Relaxed surfaces of Cu3NiO6 (Cmmm)

Miller indices refer to the conventional cell with roughly a = 7.0 Å, b = 9.5 Å, c = 3.0 Å. A slab's termination, or an adsorbate's site, needn't be the most stable one. Unless it was free, the lattice is the bulk crystal's, which may come from another functional.

A (021) slab (15 Cu, 5 Ni and 30 O atoms, net moment 0.7 μB), relaxed in r2SCAN:
50
Lattice="6.5887 0 0 -2.7905 5.9686 0 0 0 25.3018" pbc="T T F"
O -0.118 1.697 7.108
O 2.211 5.357 7.108
O 3.651 1.87 7.268
Cu -1.328 2.877 7.705
Cu -2.763 5.951 7.666
Cu 0.629 5.953 7.705
Ni 2.095 2.859 7.795
O 1.7 0.561 8.233
O 0.321 3.988 8.164
O 4.01 4.191 8.233
O 3.746 0.204 9.722
O 5.2 2.489 9.722
O 2.144 2.829 9.695
Ni 0.567 3.832 10.124
Cu 2.041 0.806 10.182
Cu 3.932 3.779 10.182
Cu 5.337 0.797 10.292
O -0.955 4.801 10.739
O 0.363 1.318 10.842
O 2.758 5.082 10.842
O 0.849 3.653 11.997
O 2.44 1.058 12.052
O 3.873 3.311 12.052
Cu 0.746 1.622 12.651
Cu 4.04 1.622 12.651
Ni -0.649 4.606 12.651
Cu 2.645 4.606 12.651
O -0.948 2.186 13.25
O -2.147 5.559 13.305
O 1.417 5.901 13.25
O 1.129 1.926 14.46
O 2.532 4.13 14.46
O -0.343 4.411 14.563
Cu 2.744 2.447 15.01
Cu -0.549 2.437 15.12
Cu 1.358 5.433 15.12
Ni -1.866 5.38 15.178
O 5.937 0.415 15.607
O 2.88 0.755 15.58
O 4.334 3.04 15.58
O -0.209 2.683 17.069
O 1.28 5.021 17.069
O -1.62 5.224 17.138
Ni 5.985 0.384 17.507
Cu 2.82 0.366 17.597
Cu 1.464 3.261 17.636
Cu 4.661 3.259 17.597
O 4.43 1.374 18.034
O 1.61 1.547 18.194
O 3.079 3.855 18.194

A (221) slab (18 Cu, 6 Ni and 36 O atoms, net moment 9.4 μB), relaxed in r2SCAN with the first 23 atoms held:
60
Lattice="5.9174 0 0 1.6883 8.1085 0 0 0 26.0618" pbc="T T F"
O 4.148 2.304 10.885
Cu 5.917 2.071 11.123
Ni 3.803 6.125 11.123
O 1.769 1.838 11.361
O 4.8 7.68 11.605
O 6.103 5.394 11.87
Cu 2.959 3.106 12.137
Cu 6.762 7.16 12.137
O 5.732 0.818 12.403
O 2.806 6.64 12.668
O 4.148 4.375 12.912
Ni 2.115 0.087 13.15
Cu 5.917 4.142 13.15
O 1.769 3.909 13.388
O 3.112 1.643 13.632
O 6.103 7.465 13.897
Cu 5.073 1.123 14.163
Cu 2.959 5.177 14.163
O 5.732 2.889 14.43
O 1.117 0.603 14.695
O 4.148 6.445 14.939
Ni 2.115 2.158 15.177
Cu 5.917 6.212 15.177
O 4.077 6.159 6.681
Cu 2.684 5.386 7.34
O 6.117 1.289 7.666
O 4.874 3.482 7.656
Ni 4.389 1.834 7.915
Cu 0.909 3.005 8.035
Cu 4.773 6.911 8.118
O 1.253 4.839 8.162
O 2.795 2.503 8.596
O 4.189 0.226 8.764
Cu 0.074 0 9.02
Ni 3.865 4.013 9.175
O 3.501 7.894 9.221
O 4.831 5.587 9.585
O 6.148 3.337 9.918
Cu 2.939 1.006 10.124
Cu 6.804 5.088 10.094
O 1.548 6.879 10.342
O 2.798 4.58 10.619
O 1.696 5.779 15.408
O 3.236 3.694 15.577
O 4.316 1.374 16.028
Cu 3.036 7.398 16.076
Cu 5.024 3.255 16.246
O 1.1 2.912 16.68
O 5.646 5.112 16.668
Ni 2.14 4.55 16.875
O 0.633 0.435 17.287
O 3.066 6.063 17.416
Cu 4.771 0.47 17.585
Cu 1.961 1.63 17.716
Cu 4.795 6.287 17.937
O 3.07 0.207 18.135
O 2.968 3.219 18.215
O 4.306 3.192 18.15
O 6.303 6.382 19.118
O 6.928 7.501 19.12

A (131) slab (18 Cu, 6 Ni and 36 O atoms, net moment 5.9 μB), relaxed in r2SCAN with the first 26 atoms held:
60
Lattice="6.5887 0 0 -2.524 7.2163 0 0 0 26.778" pbc="T T F"
O -0.883 4.904 11.091
O 2.715 4.575 11.16
Ni 0.649 6.022 11.309
Cu 3.944 6.022 11.309
O 1.108 0.252 11.458
O 2.182 7.14 11.527
O 4.137 2.475 11.926
Cu -0.746 3.218 12.332
Cu 2.548 3.218 12.332
O 0.96 3.961 12.737
O 0.391 6.513 13.136
O 3.989 6.184 13.206
Cu 1.153 0.414 13.354
Ni 4.448 0.414 13.354
O 2.382 1.861 13.503
O 5.98 1.532 13.572
O -1.177 4.084 13.971
Cu 0.528 4.827 14.377
Cu 3.823 4.827 14.377
O 2.234 5.57 14.782
O 4.189 0.906 15.181
O 1.199 0.577 15.251
Cu 2.427 2.024 15.399
Ni 5.722 2.024 15.399
O 3.656 3.47 15.548
O 0.666 3.141 15.618
O 1.099 0.661 6.979
O -0.805 6.716 7.421
Cu 4.101 7.028 8.213
Cu 0.863 6.987 8.352
O 5.038 0.616 8.501
O 1.553 2.873 8.963
O 4.344 3.228 9.131
Cu 2.717 4.232 9.249
O 0.948 5.285 9.379
O 3.894 5.703 9.368
Ni -0.573 4.037 9.477
O 2.867 0.765 9.907
Cu 1.317 1.601 10.234
Cu 4.559 1.576 10.227
O -0.285 2.406 10.586
O 0.099 5.62 16.149
Cu -1.542 6.427 16.398
Cu 1.808 6.507 16.41
O 6.019 0.064 16.684
O 2.553 2.277 17.29
O 5.358 2.647 17.338
Cu 3.684 3.693 17.507
Ni 0.414 3.833 17.502
O 2.144 4.782 17.733
O 4.761 5.112 17.681
O 3.926 0.335 18.212
Cu 5.705 1.151 18.433
Cu 2.268 1.169 18.652
O 0.664 2.08 18.804
O 0.185 5.072 19.111
Ni 1.792 5.948 19.152
Cu -1.394 6.043 19.177
O 3.46 6.786 19.465
O 2.021 0.096 20.073

A (041) slab (18 Cu, 6 Ni and 36 O atoms, net moment 2 μB), relaxed in r2SCAN with the first 23 atoms held:
60
Lattice="7.0746 0 0 -3.5373 7.489 0 0 0 25.1073" pbc="T T F"
Cu 0 4.484 10.741
Ni 3.537 4.484 10.741
O 3.537 6.393 10.696
O 3.537 2.575 10.785
O 2.213 0.009 11.633
O 4.862 0.009 11.633
Cu 1.769 1.861 11.658
Cu 5.306 1.861 11.658
O -1.325 3.712 11.684
O 1.325 3.712 11.684
O 0 1.146 12.531
O 3.537 4.817 12.621
Cu 0 6.726 12.576
Ni 3.537 6.726 12.576
O 2.213 2.252 13.468
O 4.862 2.252 13.468
Cu -1.769 4.103 13.494
Cu 1.769 4.103 13.494
O -1.325 5.954 13.519
O 1.325 5.954 13.519
Ni 0 1.479 14.411
Cu 3.537 1.479 14.411
O 0 3.388 14.367
O 0 4.912 7.166
Cu 3.537 6.917 7.402
Ni 0 6.638 7.6
O -1.841 6.504 7.705
O 1.841 6.504 7.705
O 1.536 2.747 7.914
O 5.539 2.747 7.914
Cu -1.728 4.552 7.953
Cu 1.728 4.552 7.953
O 3.537 4.237 8.72
Cu 0 2.135 8.811
Ni 3.537 2.259 8.869
O 3.537 0.301 8.972
O 1.29 1.404 9.848
O 5.785 1.404 9.848
O -1.344 5.226 9.846
O 1.344 5.226 9.846
Cu -1.75 7.057 9.811
Cu 1.75 7.057 9.811
O 3.537 7.025 14.553
O 2.122 0.732 15.395
O 4.952 0.732 15.395
O 2.163 4.548 15.425
O 4.912 4.548 15.425
Cu -1.723 6.397 15.354
Cu 1.723 6.397 15.354
Ni 0 3.999 16.126
O 0 5.828 16.081
O 0 2.079 16.352
Cu 3.537 4.04 16.555
Cu 1.964 1.86 16.85
Cu 5.11 1.86 16.85
O 3.537 1.345 17.515
O 2.126 3.48 17.61
O 4.948 3.48 17.61
O -2.932 6.879 17.94
O 2.932 6.879 17.94

A (331) slab (21 Cu, 7 Ni and 42 O atoms, net moment 11.5 μB), relaxed in r2SCAN with the first 28 atoms held:
70
Lattice="5.9174 0 0 1.6883 10.379 0 0 0 26.6389" pbc="T T F"
O 3.112 0.07 11.113
O 4.148 5.035 11.457
O 5.732 1.448 11.653
Cu 5.917 4.853 11.736
Cu 6.762 10.043 11.736
O 6.103 8.258 11.82
O 1.769 4.671 12.015
O 2.806 9.637 12.359
Ni 2.115 0.877 12.528
Cu 2.959 6.067 12.528
O 3.112 2.497 12.697
O 4.148 7.462 13.041
O 5.732 3.875 13.236
Cu 5.073 2.09 13.319
Cu 5.917 7.28 13.319
O 4.415 0.306 13.403
O 1.769 7.098 13.598
O 1.117 1.684 13.942
Ni 2.115 3.304 14.111
Cu 2.959 8.493 14.111
O 3.112 4.923 14.28
O 4.148 9.889 14.624
O 5.732 6.302 14.819
Cu 5.073 4.517 14.903
Cu 5.917 9.707 14.903
O 4.415 2.733 14.986
O 1.769 9.525 15.182
O 1.117 4.111 15.525
O 0.718 1.152 6.609
O 1.761 1.796 6.664
O 4.196 0.431 7.917
Cu 1.809 10.32 8.076
O 4.948 5.494 8.196
O 5.972 3.179 8.393
Cu 5.2 9.247 8.519
Ni 4.312 3.905 8.595
O 6.949 8.709 8.645
O 3.537 10.082 8.705
Cu 0.847 4.913 8.763
O 2.728 4.759 9.142
Cu 2.913 1.207 9.186
Ni 3.835 6.282 9.556
O 4.799 7.891 9.664
O 4.067 2.561 9.77
Cu 5.887 2.289 10.044
Cu 6.827 7.616 10.186
O 1.73 2.204 10.27
O 6.28 5.857 10.302
O 2.728 7.275 10.739
Cu 2.886 3.585 10.976
Ni 3.861 8.784 11.072
Cu 1.249 0.584 15.702
Ni 2.176 5.706 15.703
O 3.202 7.349 15.889
O 2.469 1.949 16.286
Cu 5.052 6.928 16.506
Cu 4.26 1.824 16.562
O 4.193 5.162 16.588
O 5.778 8.75 16.596
Ni 1.786 8.249 16.694
O 6.041 1.664 16.85
O 1.112 6.601 16.993
O 2.923 9.622 17.345
Cu 1.351 2.934 17.398
Cu 4.661 9.897 17.614
Cu 4.292 4.095 18.032
O 3.965 0.892 18.092
O 2.562 3.889 18.293
O 6.076 3.926 18.571
O 5.222 3.209 19.338

A (100) slab (12 Cu, 4 Ni and 24 O atoms, net moment 7 μB), relaxed in r2SCAN with the first 14 atoms held:
40
Lattice="2.8975 0 0 0 9.4875 0 0 0 27.8452" pbc="T T F"
Ni 0 0 12.376
O 1.449 1.244 12.376
Cu 0 4.744 12.376
O 1.449 8.244 12.376
O 0 3.525 13.701
O 0 5.963 13.701
Cu 1.449 2.372 14.145
Cu 1.449 7.116 14.145
O 0 1.219 14.589
O 0 8.268 14.589
Cu 0 0 15.913
O 1.449 3.5 15.913
Ni 0 4.744 15.913
O 1.449 5.988 15.913
O 0 1.228 7.228
O 0 8.26 7.228
Cu 1.449 2.232 7.607
Cu 1.449 7.255 7.607
Cu 0 0 8.647
O 1.449 3.549 8.876
O 1.449 5.938 8.876
Ni 0 4.744 9.103
O 0 1.24 9.993
O 0 8.247 9.993
Cu 1.449 2.315 10.646
Cu 1.449 7.173 10.646
O 0 3.513 11.064
O 0 5.974 11.064
O 0 1.224 17.223
O 0 8.263 17.223
Cu 1.449 2.364 17.728
Cu 1.449 7.124 17.728
O 0 3.497 18.223
O 0 5.991 18.223
Ni 0 0 19.195
O 1.449 1.182 19.371
O 1.449 8.306 19.371
Cu 0 4.744 19.504
O 0 4.09 21.245
O 0 5.397 21.245

A (111) slab (15 Cu, 5 Ni and 30 O atoms, net moment 2.1 μB), relaxed in r2SCAN with the first 16 atoms held:
50
Lattice="5.9174 0 0 1.6883 6.3687 0 0 0 27.0413" pbc="T T F"
O 2.806 3.84 11.279
O 7.42 6.092 11.755
Cu 2.959 1.977 12.231
Ni 3.803 5.162 12.231
O 6.103 4.231 12.706
O 3.112 0.114 13.182
O 4.148 2.933 13.369
Cu 5.917 2.636 13.521
Cu 6.762 5.821 13.521
O 1.769 2.34 13.672
O 2.806 5.159 13.859
O 5.732 1.042 14.335
Ni 2.115 0.111 14.811
Cu 2.959 3.296 14.811
O 6.103 5.549 15.286
O 3.112 1.432 15.763
O 6.144 1.678 7.527
Ni 4.387 2.186 7.835
O 4.974 3.814 8.074
O 4.118 0.479 8.19
Cu 0.901 3.24 8.321
Cu 5.919 0.039 8.418
O 2.776 2.749 8.603
O 3.396 5.928 8.721
O 1.305 4.819 9.153
Ni 3.771 4.059 9.586
Cu 2.913 0.621 9.654
O 6.167 2.892 10.241
O 4.114 1.596 10.747
O 4.836 5.149 10.657
Cu 5.907 1.313 10.975
Cu 6.771 4.486 10.975
O 1.772 0.985 11.119
O 4.078 4.362 15.89
Cu 5.003 0.73 16.083
Cu 5.848 3.91 16.083
O 1.722 3.537 16.274
O 0.983 0.083 16.39
O 5.495 2.268 16.821
Ni 2.235 2.1 17.362
Cu 3.096 4.944 17.421
O 5.474 4.717 18.044
O 3.444 3.348 18.337
O 2.628 0.62 18.456
Cu 5.231 3.027 18.682
Cu 6.062 6.22 18.763
O 1.165 2.64 18.939
O 1.955 5.558 18.864
Cu 0.908 0.869 19.135
O 5.11 1.334 19.537

A (310) slab (15 Cu, 5 Ni and 30 O atoms, net moment 5.5 μB), relaxed in r2SCAN with the first 20 atoms held:
50
Lattice="2.8975 0 0 0 14.6643 0 0 0 25.4477" pbc="T T F"
Cu 1.449 1.875 10.803
Cu 0 9.207 10.803
O 0 2.887 11.512
O 1.449 12.604 11.647
O 0 7.705 11.794
Cu 1.449 6.479 11.947
Ni 0 13.811 11.947
O 0 5.253 12.1
O 1.449 0.354 12.247
O 0 10.071 12.382
Cu 0 3.75 13.091
Cu 1.449 11.083 13.091
O 0 12.094 13.801
O 1.449 7.147 13.936
O 0 2.248 14.083
Cu 1.449 1.022 14.236
Ni 0 8.354 14.236
O 0 14.46 14.389
O 1.449 9.561 14.536
O 0 4.614 14.671
O 0 3.947 7.078
O 1.449 8.167 7.082
O 0 1.467 7.353
Cu 1.449 2.677 7.411
Ni 0 9.312 7.514
O 1.449 10.478 7.626
O 0 5.019 7.894
Cu 0 14.652 8.417
Cu 1.449 7.056 8.59
O 0 12.878 8.681
O 0 8.273 9.217
Cu 1.449 11.75 9.223
O 1.449 3.347 9.429
Ni 0 4.522 9.777
O 0 10.797 9.945
O 1.449 5.76 9.975
O 0 0.746 10.105
Cu 0 12.998 15.422
Cu 1.449 5.447 15.517
O 1.449 1.666 16.057
O 0 6.207 16.458
O 0 11.527 16.451
Ni 0 2.733 16.588
Cu 0 7.901 16.817
Cu 1.449 10.489 16.882
O 1.449 3.84 16.96
O 0 13.905 17.096
O 0 9.498 17.545
Cu 1.449 0.32 17.594
O 0 1.39 18.152

A (311) slab (21 Cu, 7 Ni and 42 O atoms, net moment 5.5 μB), relaxed in r2SCAN with the first 26 atoms held:
70
Lattice="6.5887 0 0 -1.0321 8.2178 0 0 0 27.3946" pbc="T T F"
O 5.148 0.588 11.345
O 2.158 0.488 11.666
Cu 0.746 3.766 11.901
Cu 4.04 3.766 11.901
O -0.666 7.045 12.137
O 2.933 6.944 12.458
O 5.629 4.1 12.679
Ni 0.625 0.599 12.799
Cu 3.919 0.599 12.799
O 1.177 5.316 12.919
O 3.874 2.472 13.141
O 0.883 2.371 13.462
Cu -0.528 5.65 13.697
Cu 2.766 5.65 13.697
O 5.681 0.71 13.933
O 2.691 0.61 14.254
O 4.355 5.983 14.475
Cu 2.645 2.482 14.595
Ni 5.939 2.482 14.595
O -0.097 7.2 14.715
O 2.599 4.355 14.937
O -0.391 4.254 15.258
Cu 1.492 7.533 15.493
Cu 4.786 7.533 15.493
O 4.407 2.593 15.729
O 1.416 2.493 16.05
O 5.55 0.834 7.073
O 3.888 7.944 7.622
O 0.104 4.585 7.842
O 1.335 4.356 7.962
Cu 6.553 0.081 8.411
O 3.991 4.729 8.452
Cu 3.304 0.13 8.577
O 1.566 0.88 8.554
O 3.679 1.927 9.204
Cu 5.573 4.958 9.384
Ni 2.578 4.963 9.552
O -0.848 7.122 9.717
O 2.291 6.865 9.769
Cu 1.989 2.046 9.917
Cu 5.242 1.936 10.073
O 0.591 5.14 10.397
O 0.303 2.45 10.535
O 4.246 5.161 10.752
O 2.463 3.493 10.97
Ni 0.798 6.947 10.953
Cu 4.269 7.001 11.066
O 3.081 7.937 16.224
Cu 1.295 4.338 16.366
Ni 4.678 4.349 16.405
O 6.198 0.857 16.517
O 1.473 6.194 16.697
Cu 4.495 1.254 17.248
O 4.806 6.112 17.162
Cu 1.162 1.157 17.306
O 3.146 4.343 17.539
O -0.13 4.266 17.78
Ni 3.131 6.131 18.058
O 2.776 1.307 18.195
Cu -0.148 6.124 18.166
O -0.181 7.98 18.676
O 4.951 2.357 18.839
Cu 3.181 3.085 19
O 3.455 7.67 19.059
Ni 1.644 7.946 19.088
Cu 0.026 3.103 19.184
O 1.541 6.194 19.17
Cu 5.869 0.589 19.552
O 1.654 3.586 19.769
O 0.259 1.818 20.403

A (041) slab (18 Cu, 6 Ni and 36 O atoms, net moment 5.3 μB), relaxed in r2SCAN:
60
Lattice="7.0746 0 0 -3.5373 7.489 0 0 0 25.2035" pbc="T T F"
O 6.479 0.657 6.604
O 1.829 0.269 7.454
Cu 5.554 1.835 7.5
Cu -3.397 7.239 7.956
O 3.821 1.726 8.052
O -0.284 5.613 8.166
Ni -0.151 7.374 8.203
O -0.845 3.249 8.478
O 1.892 6.739 8.703
Cu -1.725 4.796 8.952
Cu 1.655 4.783 9.04
O 1.661 2.902 9.236
O -2.677 6.347 9.294
O 3.798 4.054 9.71
Ni 3.482 2.238 9.826
Cu -0.002 2.308 9.818
O 3.175 0.393 9.942
O 5.356 1.695 10.425
Cu 1.68 7.133 10.609
O -0.966 5.465 10.749
Cu -1.907 7.088 10.903
O 1.572 5.161 10.96
O 0.746 1.29 11.084
O 3.255 2.621 11.644
Ni 3.448 4.505 11.624
O 3.522 6.374 11.708
Cu 0.058 4.491 11.798
O 4.676 0.149 12.32
Cu 5.08 1.936 12.425
O -1.489 3.762 12.453
Cu 1.543 1.786 12.779
O -1.489 7.448 12.751
O 1.138 3.572 12.883
Cu 0.058 6.719 13.406
O 3.522 4.836 13.495
O -0.282 1.1 13.56
Ni 3.448 6.705 13.579
O 4.283 2.431 14.12
O 1.572 6.049 14.244
Cu -1.907 4.122 14.3
O -0.966 5.746 14.454
Cu 1.68 4.077 14.594
O 1.819 2.026 14.779
O -0.362 3.329 15.261
Cu 3.535 1.414 15.385
Ni -0.055 1.484 15.378
O -3.277 7.157 15.493
O 4.398 4.863 15.91
O 5.198 0.819 15.967
Cu 1.655 6.427 16.164
Cu -1.725 6.415 16.252
O 1.892 4.471 16.501
O 2.692 0.472 16.725
Ni -0.151 3.836 17
O -0.284 5.597 17.037
O 0.283 1.995 17.151
Cu 3.678 3.971 17.247
Cu 2.017 1.886 17.703
O 5.366 3.453 17.75
O 2.942 3.064 18.6

A (201) slab (15 Cu, 5 Ni and 30 O atoms, net moment 9.3 μB), relaxed in r2SCAN with the first 20 atoms held:
50
Lattice="6.5887 0 0 -0.2421 6.5843 0 0 0 26.1868" pbc="T T F"
O 5.148 0.262 10.99
O 0.073 5.154 10.99
O 2.158 0.446 11.272
O 0.366 2.172 11.272
O 3.965 2.357 11.553
O 2.209 4.049 11.553
Ni 0.625 0.648 12.392
Cu 3.919 0.648 12.392
Cu 0.504 3.94 12.392
Cu 3.798 3.94 12.392
O 5.387 3.832 13.232
O 3.632 5.524 13.232
O 5.681 0.851 13.513
O 0.641 5.708 13.513
O 2.691 1.035 13.795
O 0.935 2.727 13.795
Cu 2.524 2.618 14.634
Cu 5.818 2.618 14.634
Cu 2.403 5.911 14.634
Ni 5.697 5.911 14.634
O 4.929 0.132 7.18
O -0.049 4.931 7.18
Cu 6.333 6.57 7.885
Cu 3.448 0.175 8.147
Cu 0.049 3.452 8.147
O 6.418 1.618 8.679
O 1.381 6.473 8.679
O 3.432 1.749 9.128
O 1.621 3.494 9.128
O 5.199 3.675 9.323
O 3.482 5.331 9.323
Cu 5.191 1.965 10.126
Cu 1.773 5.26 10.126
Ni 1.92 1.992 10.184
Cu 5.064 5.254 10.171
O 4.122 2.554 15.38
O 2.401 4.213 15.38
O 5.979 4.404 15.861
O 4.182 6.137 15.861
O 6.206 1.381 16.08
O 1.152 6.253 16.08
Ni 4.319 4.481 16.737
Cu 4.517 1.22 16.882
Cu 1.205 1.25 16.934
Cu 1.054 4.559 16.882
O 2.856 1.14 17.814
O 1.034 2.896 17.814
O 4.571 2.953 17.837
O 2.783 4.676 17.837
Ni 2.809 2.914 18.085

A (201) slab (15 Cu, 5 Ni and 30 O atoms, net moment 4.8 μB), relaxed in r2SCAN:
50
Lattice="6.5887 0 0 -0.2421 6.5843 0 0 0 25.3475" pbc="T T F"
O 4.816 3.507 7.375
O 0.288 5.092 7.446
O 4.934 0.105 7.461
Cu -0.057 3.469 8.14
Cu 0.025 0.08 8.16
Cu 3.453 0.25 8.423
Ni 3.645 3.611 8.678
O 6.26 1.735 8.816
O 1.614 0.197 9.077
O 1.583 3.523 9.147
O 3.473 1.895 9.432
O 3.458 5.3 9.546
O 5.262 3.738 9.827
Ni 1.855 2.045 10.387
Cu 1.717 5.33 10.418
Cu 5.248 2 10.463
Cu 5.042 5.318 10.551
O 4.982 0.317 11.205
O 0.059 5.345 11.407
O 0.315 2.149 11.477
O 2.171 0.574 11.559
O 2.236 3.83 11.66
O 4.282 2.35 12.073
Ni 0.625 0.648 12.674
Cu 3.919 0.648 12.674
Cu 0.504 3.94 12.674
Cu 3.798 3.94 12.674
O 3.315 5.531 13.275
O 5.361 4.051 13.688
O 5.668 0.723 13.788
O 0.949 2.536 13.941
O 0.693 5.732 13.871
O 2.857 0.979 14.142
Cu 2.555 2.562 14.797
Cu 5.879 2.551 14.929
Cu 2.348 5.881 14.884
Ni 5.741 5.836 14.961
O 2.335 4.143 15.52
O 4.139 2.581 15.802
O 4.123 5.985 15.916
O 6.013 4.358 16.201
O 6.225 1.1 16.27
O 1.337 6.146 16.532
Ni 3.951 4.27 16.67
Cu 4.386 1.047 16.925
Cu 1.225 1.217 17.188
Cu 1.065 4.412 17.208
O 2.904 1.192 17.886
O 0.72 2.788 17.901
O 2.781 4.374 17.972
